Relaxed surfaces of Zn2SiO4 (I-42d)

Miller indices refer to the conventional cell with roughly a = 7.0 Å, c = 6.5 Å. A slab's termination, or an adsorbate's site, needn't be the most stable one. Unless it was free, the lattice is the bulk crystal's, which may come from another functional.

A (110) slab (40 O, 10 Si and 20 Zn atoms), relaxed in r2SCAN with the first 28 atoms held:
70
Lattice="5.9128 0 0 -2.4045 5.4018 0 0 0 38.3179" pbc="T T F"
O 2.27 5.114 14.408
O 1.364 0.206 14.558
Zn 0.504 4.473 14.975
Si 0 0 15.44
Zn 3.882 2.279 15.905
O -0.367 1.33 16.322
O 3.749 4.154 16.472
O 0.793 4.154 16.888
O 2.59 1.33 17.037
Zn 0.925 2.279 17.454
Si 2.956 0 17.919
Zn 3.46 4.473 18.385
O 4.32 0.206 18.801
O -0.686 5.114 18.951
O 0.516 2.413 19.367
O 3.118 2.907 19.517
Zn 4.662 1.772 19.933
Si 1.754 2.701 20.399
Zn -0.277 4.98 20.864
O 1.388 4.031 21.281
O 1.995 1.453 21.43
O 4.951 1.453 21.846
O -1.569 4.031 21.996
Zn 2.68 4.98 22.413
Si -1.202 2.701 22.878
Zn 1.706 1.772 23.343
O 0.162 2.907 23.76
O 3.472 2.413 23.91
O 2.328 0.979 6.973
O 1.156 4.071 7.089
Zn 1.38 2.363 7.593
Si 0.538 5.274 7.927
Zn 3.378 4.71 8.767
O 4.232 0.365 8.884
O -0.668 4.852 9.027
O 0.55 2.253 9.474
O 3.052 2.957 9.575
Zn 4.636 1.914 9.997
Si 1.732 2.66 10.508
Zn -0.256 4.975 10.94
O 1.377 3.999 11.379
O 2.052 1.43 11.537
O 4.957 1.468 11.917
O -1.58 4.033 12.07
Zn 2.672 4.997 12.488
Si -1.205 2.705 12.958
Zn 1.708 1.776 13.44
O 0.16 2.911 13.841
O 3.474 2.418 13.996
O 2.272 5.119 24.322
O 1.362 0.21 24.477
Zn 0.505 4.477 24.878
Si -0.002 0.004 25.36
Zn 3.874 2.296 25.83
O -0.377 1.332 26.248
O 3.755 4.169 26.401
O 0.85 4.131 26.781
O 2.579 1.298 26.938
Zn 0.947 2.274 27.378
Si 0.53 5.361 27.81
Zn 3.434 4.615 28.321
O 4.254 0.256 28.743
O -0.652 4.954 28.844
O 0.534 2.151 29.291
O 3.03 3.066 29.433
Zn 4.58 2.009 29.551
Si 1.74 2.573 30.391
Zn 0.178 5.064 30.725
O 2.359 1.37 31.229
O 1.125 3.68 31.345
